Relaxed surfaces of Sr2Al2Ge3 (C2/m)

Miller indices refer to the conventional cell with roughly a = 16.9 Å, b = 4.2 Å, c = 12.3 Å, beta = 125.5°. A slab's termination, or an adsorbate's site, needn't be the most stable one. Unless it was free, the lattice is the bulk crystal's, which may come from another functional.

A (100) slab (8 Al, 12 Ge and 8 Sr atoms), relaxed in RPBE:
28
Lattice="4.2711 0 0 0 12.4194 0 0 0 29.7561" pbc="T T F"
Sr 0 8.11 8.057
Ge 0 5.317 9.253
Sr 2.136 2.884 9.867
Ge 2.136 9.222 9.901
Al 2.136 6.499 10.299
Ge 0 0.474 10.379
Al 0 10.292 10.927
Al 0 4.718 11.859
Ge 0 2.063 12.356
Al 2.136 8.42 12.531
Ge 2.136 5.832 12.883
Sr 2.136 12.003 13.037
Ge 0 9.569 13.465
Sr 2.136 3.156 14.64
Sr 0 6.842 15.116
Ge 2.136 0.429 16.291
Sr 0 10.414 16.719
Ge 0 4.166 16.873
Al 0 1.578 17.225
Ge 2.136 7.935 17.4
Al 2.136 5.28 17.897
Al 2.136 12.126 18.829
Ge 2.136 9.524 19.377
Al 0 3.499 19.457
Ge 0 0.776 19.855
Sr 0 7.114 19.889
Ge 2.136 4.681 20.503
Sr 2.136 1.888 21.699

A (100) slab with N added as an adsorbate (16 Al, 24 Ge, 1 N and 16 Sr atoms), relaxed in RPBE with the first 42 atoms held:
57
Lattice="8.5422 0 0 0 12.4194 0 0 0 29.7561" pbc="T T F"
Sr 0 8.11 6.807
Sr 4.271 8.11 6.807
Ge 0 5.317 8.003
Ge 4.271 5.317 8.003
Sr 2.136 2.884 8.617
Sr 6.407 2.884 8.617
Ge 2.136 9.222 8.651
Ge 6.407 9.222 8.651
Al 2.136 6.499 9.049
Al 6.407 6.499 9.049
Ge 0 0.474 9.129
Ge 4.271 0.474 9.129
Al 0 10.292 9.677
Al 4.271 10.292 9.677
Al 0 4.718 10.609
Al 4.271 4.718 10.609
Ge 0 2.063 11.106
Ge 4.271 2.063 11.106
Al 2.136 8.42 11.281
Al 6.407 8.42 11.281
Ge 2.136 5.832 11.633
Ge 6.407 5.832 11.633
Sr 2.136 12.003 11.787
Sr 6.407 12.003 11.787
Ge 0 9.569 12.215
Ge 4.271 9.569 12.215
Sr 2.136 3.156 13.39
Sr 6.407 3.156 13.39
Sr 0 6.842 13.866
Sr 4.271 6.842 13.866
Ge 2.136 0.429 15.041
Ge 6.407 0.429 15.041
Sr 0 10.414 15.469
Sr 4.271 10.414 15.469
Ge 0 4.166 15.623
Ge 4.271 4.166 15.623
Al 0 1.578 15.975
Al 4.271 1.578 15.975
Ge 2.136 7.935 16.15
Ge 6.407 7.935 16.15
Al 2.136 5.28 16.647
Al 6.407 5.28 16.647
Al 2.265 12.072 17.578
Al 6.277 12.072 17.578
Ge 2.243 9.542 18.135
Ge 6.299 9.542 18.135
Al 4.271 3.608 18.205
Ge 0 0.552 18.397
Al 0 3.612 18.496
Ge 4.271 0.896 18.606
Sr 0 7.188 18.624
Sr 4.271 7.16 18.669
Ge 2.192 4.849 19.277
Ge 6.35 4.848 19.277
N 0 2.042 19.613
Sr 2.168 2.043 20.512
Sr 6.375 2.042 20.512

A (100) slab with N added as an adsorbate (16 Al, 24 Ge, 1 N and 16 Sr atoms), relaxed in RPBE with the first 42 atoms held:
57
Lattice="8.5422 0 0 0 12.4194 0 0 0 29.7561" pbc="T T F"
Sr 0 8.11 6.807
Sr 4.271 8.11 6.807
Ge 0 5.317 8.003
Ge 4.271 5.317 8.003
Sr 2.136 2.884 8.617
Sr 6.407 2.884 8.617
Ge 2.136 9.222 8.651
Ge 6.407 9.222 8.651
Al 2.136 6.499 9.049
Al 6.407 6.499 9.049
Ge 0 0.474 9.129
Ge 4.271 0.474 9.129
Al 0 10.292 9.677
Al 4.271 10.292 9.677
Al 0 4.718 10.609
Al 4.271 4.718 10.609
Ge 0 2.063 11.106
Ge 4.271 2.063 11.106
Al 2.136 8.42 11.281
Al 6.407 8.42 11.281
Ge 2.136 5.832 11.633
Ge 6.407 5.832 11.633
Sr 2.136 12.003 11.787
Sr 6.407 12.003 11.787
Ge 0 9.569 12.215
Ge 4.271 9.569 12.215
Sr 2.136 3.156 13.39
Sr 6.407 3.156 13.39
Sr 0 6.842 13.866
Sr 4.271 6.842 13.866
Ge 2.136 0.429 15.041
Ge 6.407 0.429 15.041
Sr 0 10.414 15.469
Sr 4.271 10.414 15.469
Ge 0 4.166 15.623
Ge 4.271 4.166 15.623
Al 0 1.578 15.975
Al 4.271 1.578 15.975
Ge 2.136 7.935 16.15
Ge 6.407 7.935 16.15
Al 2.136 5.28 16.647
Al 6.407 5.28 16.647
N 1.792 10.708 17.421
Al 2.044 0.086 17.599
Al 6.314 12.176 17.609
Al 4.265 3.545 18.226
Al 8.485 3.547 18.222
Ge 6.086 9.539 18.189
Ge 2.696 9.395 18.253
Sr 8.512 7.171 18.559
Ge 4.232 0.935 18.666
Ge 8.415 0.931 18.661
Sr 4.321 6.928 18.67
Ge 2.078 4.731 19.261
Ge 6.43 4.755 19.277
Sr 2.063 1.968 20.504
Sr 6.348 2.019 20.532

A (100) slab with Sr2 beyond the crystal's formula (8 Al, 12 Ge and 10 Sr atoms), relaxed in r2SCAN:
30
Lattice="4.2073 0 0 0 12.2004 0 0 0 29.5401" pbc="T T F"
Sr 0 7.827 7.926
Sr 2.104 11.495 8.387
Ge 0 5.184 9.327
Ge 2.104 8.877 9.874
Sr 2.104 2.883 9.99
Ge 0 0.461 10.346
Al 2.104 6.316 10.277
Al 0 10.046 10.849
Al 0 4.628 11.881
Ge 0 1.998 12.332
Al 2.104 8.261 12.503
Ge 2.104 5.725 12.836
Sr 2.104 11.818 12.967
Ge 0 9.429 13.332
Sr 2.104 3.086 14.538
Sr 0 6.734 15.002
Ge 2.104 0.391 16.208
Sr 0 10.203 16.573
Ge 0 4.094 16.704
Al 0 1.559 17.037
Ge 2.104 7.822 17.208
Al 2.104 5.192 17.659
Al 2.104 11.975 18.691
Ge 2.104 9.359 19.194
Al 0 3.504 19.263
Sr 0 6.937 19.55
Ge 0 0.942 19.666
Ge 2.104 4.636 20.213
Sr 0 10.525 21.153
Sr 2.104 1.993 21.615

A (100) slab with GeSr4 beyond the crystal's formula (6 Al, 10 Ge and 10 Sr atoms), relaxed in r2SCAN:
26
Lattice="4.2073 0 0 0 12.2004 0 0 0 29.5401" pbc="T T F"
Sr 2.104 11.681 8.461
Ge 2.104 9.045 9.76
Sr 0 6.867 10.062
Sr 2.104 2.942 10.239
Ge 0 0.579 10.404
Al 0 10.173 10.782
Al 0 4.433 12.18
Al 2.104 8.333 12.318
Ge 0 1.953 12.509
Ge 2.104 5.731 12.56
Sr 2.104 11.798 12.996
Ge 0 9.416 13.258
Sr 2.104 3.101 14.701
Sr 0 6.719 14.839
Ge 2.104 0.404 16.282
Sr 0 10.223 16.544
Ge 0 4.089 16.98
Ge 2.104 7.867 17.031
Al 0 1.487 17.222
Al 2.104 5.387 17.36
Al 2.104 11.847 18.759
Ge 2.104 9.241 19.136
Sr 0 6.878 19.301
Sr 2.104 2.953 19.478
Ge 0 0.775 19.78
Sr 0 10.339 21.079

A (100) slab with Al2Sr2 beyond the crystal's formula (18 Al, 24 Ge and 18 Sr atoms), relaxed in r2SCAN:
60
Lattice="8.4145 0 0 0 12.2004 0 0 0 29.5401" pbc="T T F"
Sr 8.397 7.904 7.946
Sr 4.228 7.899 7.951
Sr 2.104 11.544 8.373
Al 6.31 11.552 9.207
Ge 4.226 5.214 9.312
Ge 8.399 5.215 9.298
Sr 6.312 2.808 9.785
Ge 2.106 8.91 9.868
Ge 6.313 8.929 9.888
Sr 2.106 2.907 10.037
Al 2.102 6.331 10.247
Ge 0.007 0.442 10.305
Ge 4.202 0.445 10.303
Al 6.316 6.315 10.314
Al 0.008 10.049 10.864
Al 4.202 10.054 10.856
Al 4.249 4.622 11.874
Al 8.375 4.622 11.862
Ge 4.261 2.017 12.331
Ge 8.361 2.02 12.326
Al 2.102 8.257 12.516
Al 6.315 8.257 12.499
Ge 2.1 5.717 12.789
Ge 6.318 5.729 12.869
Sr 2.103 11.818 12.957
Sr 6.313 11.814 12.979
Ge 0.005 9.424 13.345
Ge 4.203 9.43 13.332
Sr 2.099 3.094 14.52
Sr 6.315 3.087 14.553
Sr 0.005 6.726 15.02
Sr 4.203 6.733 14.987
Ge 2.098 0.396 16.195
Ge 6.315 0.39 16.208
Sr 0.001 10.202 16.583
Sr 4.205 10.207 16.561
Ge 4.201 4.091 16.671
Ge 0.004 4.103 16.751
Al 0.002 1.563 17.024
Al 4.204 1.563 17.041
Ge 2.157 7.8 17.214
Ge 6.257 7.803 17.209
Al 2.143 5.198 17.678
Al 6.269 5.198 17.666
Al 2.095 11.972 18.676
Al 6.316 11.966 18.684
Al 4.202 3.505 19.226
Ge 2.097 9.378 19.235
Ge 6.316 9.375 19.237
Al 0.002 3.488 19.293
Sr 8.413 6.913 19.503
Ge 4.205 0.891 19.652
Ge 8.413 0.91 19.672
Sr 4.206 7.012 19.755
Ge 2.119 4.605 20.242
Ge 6.292 4.606 20.228
Al 4.208 10.468 20.333
Sr -0.001 10.476 21.167
Sr 2.121 1.916 21.594
Sr 6.29 1.921 21.589

A (100) slab with Ge2Sr2 beyond the crystal's formula (16 Al, 26 Ge and 18 Sr atoms), relaxed in r2SCAN:
60
Lattice="8.4145 0 0 0 12.2004 0 0 0 29.5401" pbc="T T F"
Sr 0.016 7.827 7.926
Sr 4.19 7.825 7.927
Sr 2.103 11.514 8.382
Ge 6.313 11.705 9.226
Ge 4.221 5.188 9.334
Ge 8.402 5.186 9.326
Ge 6.311 8.926 9.813
Sr 6.312 2.834 9.873
Ge 2.103 8.885 9.868
Sr 2.105 2.905 10.049
Ge 0.021 0.447 10.34
Ge 4.19 0.448 10.336
Al 2.102 6.314 10.273
Al 6.314 6.305 10.319
Al 4.215 10.02 10.833
Al 8.407 10.018 10.839
Al 4.239 4.619 11.897
Al 8.383 4.618 11.891
Ge 4.24 2.018 12.366
Ge 8.382 2.02 12.366
Al 2.102 8.265 12.5
Al 6.312 8.254 12.453
Ge 2.101 5.721 12.815
Ge 6.315 5.727 12.873
Sr 2.105 11.807 12.967
Sr 6.311 11.811 12.976
Ge 4.214 9.431 13.313
Ge 8.408 9.428 13.322
Sr 2.102 3.08 14.535
Sr 6.312 3.077 14.559
Sr 0.001 6.74 15.005
Sr 4.206 6.743 14.981
Ge 2.11 0.392 16.218
Ge 6.304 0.389 16.227
Sr 4.208 10.209 16.564
Sr 8.413 10.213 16.573
Ge 0.003 4.099 16.725
Ge 4.203 4.093 16.667
Al 0.002 1.555 17.04
Al 4.206 1.566 17.087
Ge 2.136 7.8 17.174
Ge 6.278 7.801 17.174
Al 2.135 5.202 17.649
Al 6.279 5.201 17.643
Al 2.111 12.002 18.701
Al 6.303 12 18.707
Al 4.205 3.514 19.221
Ge 2.083 9.373 19.2
Ge 6.328 9.372 19.204
Al 0.002 3.506 19.267
Sr 8.413 6.915 19.491
Ge 0.001 0.935 19.672
Ge 4.207 0.894 19.727
Sr 4.206 6.986 19.667
Ge 2.116 4.633 20.214
Ge 6.297 4.632 20.206
Ge 4.205 10.315 20.314
Sr 0.001 10.507 21.158
Sr 2.087 1.993 21.614
Sr 6.328 1.995 21.613

A (100) slab (8 Al, 12 Ge and 8 Sr atoms), relaxed in r2SCAN:
28
Lattice="4.2073 0 0 0 12.2004 0 0 0 29.5401" pbc="T T F"
Sr 0 7.975 8.046
Ge 0 5.232 9.263
Sr 2.104 2.822 9.787
Ge 2.104 9.049 9.88
Al 2.104 6.384 10.267
Ge 0 0.471 10.373
Al 0 10.111 10.876
Al 0 4.629 11.809
Ge 0 2.026 12.278
Al 2.104 8.28 12.476
Ge 2.104 5.734 12.806
Sr 2.104 11.8 12.988
Ge 0 9.409 13.369
Sr 2.104 3.094 14.528
Sr 0 6.726 15.012
Ge 2.104 0.411 16.171
Sr 0 10.22 16.552
Ge 0 4.086 16.734
Al 0 1.54 17.064
Ge 2.104 7.794 17.262
Al 2.104 5.19 17.731
Al 2.104 11.909 18.664
Ge 2.104 9.349 19.168
Al 0 3.436 19.273
Ge 0 0.771 19.66
Sr 0 6.998 19.753
Ge 2.104 4.587 20.277
Sr 2.104 1.845 21.494

A (100) slab with Al2 beyond the crystal's formula (10 Al, 12 Ge and 8 Sr atoms), relaxed in r2SCAN:
30
Lattice="4.2073 0 0 0 12.2004 0 0 0 29.5401" pbc="T T F"
Sr 0 8.228 8.03
Al 2.104 11.475 9.067
Ge 0 5.315 9.199
Sr 2.104 2.845 9.746
Ge 2.104 8.939 10.029
Ge 0 0.394 10.206
Al 2.104 6.34 10.255
Al 0 10.06 10.958
Al 0 4.662 11.773
Ge 0 2.06 12.227
Al 2.104 8.255 12.585
Ge 2.104 5.719 12.814
Sr 2.104 11.833 12.958
Ge 0 9.441 13.423
Sr 2.104 3.11 14.516
Sr 0 6.71 15.024
Ge 2.104 0.379 16.117
Sr 0 10.187 16.582
Ge 0 4.101 16.726
Al 0 1.565 16.955
Ge 2.104 7.759 17.313
Al 2.104 5.158 17.767
Al 2.104 11.96 18.582
Al 0 3.48 19.285
Ge 2.104 9.426 19.334
Ge 0 0.88 19.511
Sr 0 6.975 19.794
Ge 2.104 4.505 20.341
Al 0 10.545 20.473
Sr 2.104 1.592 21.51
